Relaxed crystal structures

CuTe2Cl (P21/c), relaxed in r2SCAN+D4:
{"group": "P2_1/c", "cell": {"a": 8.171, "b": 5.021, "c": 12.134, "beta": 117.35}, "sites": [["Cu", "4e", 0.1716, 0.1442, 0.2484], ["Te", "4e", 0.2668, 0.0127, 0.6366], ["Te", "4e", 0.4171, 0.7043, 0.8578], ["Cl", "4e", 0.0878, 0.1048, 0.8759]]}

CuAuCl4 (P2/c), relaxed in r2SCAN+D4:
{"group": "P2/c", "cell": {"a": 4.57, "b": 5.391, "c": 11.701, "beta": 96.5}, "sites": [["Cu", "2e", 0, -0.1275, 0.25], ["Au", "2d", 0.5, 0, 0], ["Cl", "4g", 0.7945, 0.1559, 0.3651], ["Cl", "4g", 0.675, 0.6764, 0.123]]}

CuAuCl4 (Pccm), relaxed in r2SCAN+D4:
{"group": "Pccm", "cell": {"a": 4.248, "b": 5.664, "c": 12.334}, "sites": [["Cu", "2e", 0, 0, 0.25], ["Au", "2d", 0.5, 0, 0], ["Cl", "8r", 0.264, 0.2378, 0.1319]]}

CuAuBr4 (P1), relaxed in r2SCAN+D4:
{"group": "P1", "cell": {"a": 5.997, "b": 8.225, "c": 4.408, "alpha": 84.72, "beta": 95.43, "gamma": 53}, "sites": [["Au", "1a", 0, 0, 0], ["Cu", "1a", 0.5125, 0.4882, 0.2858], ["Br", "1a", -0.0641, 0.3232, 0.0485], ["Br", "1a", 0.4348, 0.7988, 0.4113], ["Br", "1a", 1.0462, 0.6826, 0.9576], ["Br", "1a", 0.568, 0.2023, 0.5835]]}

CuI2 (C2/m), relaxed in r2SCAN+D4:
{"group": "C2/m", "cell": {"a": 12.461, "b": 7.331, "c": 6.419, "beta": 135.5}, "sites": [["Cu", "4i", 0.1425, 0, 0.0196], ["I", "4i", 0.1413, 0, 0.4157], ["I", "4i", 0.3841, 0, 0.1565]]}

AgCuCl4 (P-1), relaxed in r2SCAN+D4:
{"group": "P-1", "cell": {"a": 6.283, "b": 3.84, "c": 5.883, "alpha": 92.45, "beta": 71.42, "gamma": 91.7}, "sites": [["Cu", "1a", 0, 0, 0], ["Ag", "1e", 0.5, 0.5, 0], ["Cl", "2i", 0.2154, 0.0905, 0.2453], ["Cl", "2i", 0.7484, 0.3908, 0.241]]}

AgCuCl4 (P2/c), relaxed in r2SCAN+D4:
{"group": "P2/c", "cell": {"a": 3.785, "b": 6, "c": 12.081, "beta": 92.17}, "sites": [["Ag", "2e", 0, -0.1872, 0.25], ["Cu", "2d", 0.5, 0, 0], ["Cl", "4g", 0.8357, 0.1675, 0.3811], ["Cl", "4g", 0.519, 0.6964, 0.1029]]}

CuAuBr4 (P31m), relaxed in r2SCAN+D4:
{"group": "P31m", "cell": {"a": 12.337, "c": 4.284}, "sites": [["Cu", "1a", 0, 0, 0], ["Cu", "2b", "1/3", "2/3", 0.2195], ["Au", "3c", 0.3418, 0, 0.2019], ["Br", "3c", 0.1815, 0, 0.8433], ["Br", "3c", 0.4907, 0, 0.5776], ["Br", "6d", 0.2163, 0.766, 0.21]]}

CuAuBr4 (C2), relaxed in r2SCAN+D4:
{"group": "C2", "cell": {"a": 4.466, "b": 13.171, "c": 6.103, "beta": 94.42}, "sites": [["Au", "2a", 0, 0, 0], ["Cu", "2a", 0, 0.2563, 0], ["Br", "4c", 0.2441, 0.1312, 0.2442], ["Br", "4c", 0.2444, 0.8668, 0.239]]}

CuTeSeCl (P21/c), relaxed in r2SCAN+D4:
{"group": "P2_1/c", "cell": {"a": 7.868, "b": 4.982, "c": 11.588, "beta": 115.38}, "sites": [["Cu", "4e", 0.1725, 0.1585, 0.2496], ["Se", "4e", 0.2914, 0.0168, 0.6525], ["Te", "4e", 0.4166, 0.6929, 0.8581], ["Cl", "4e", 0.0971, 0.059, 0.8811]]}
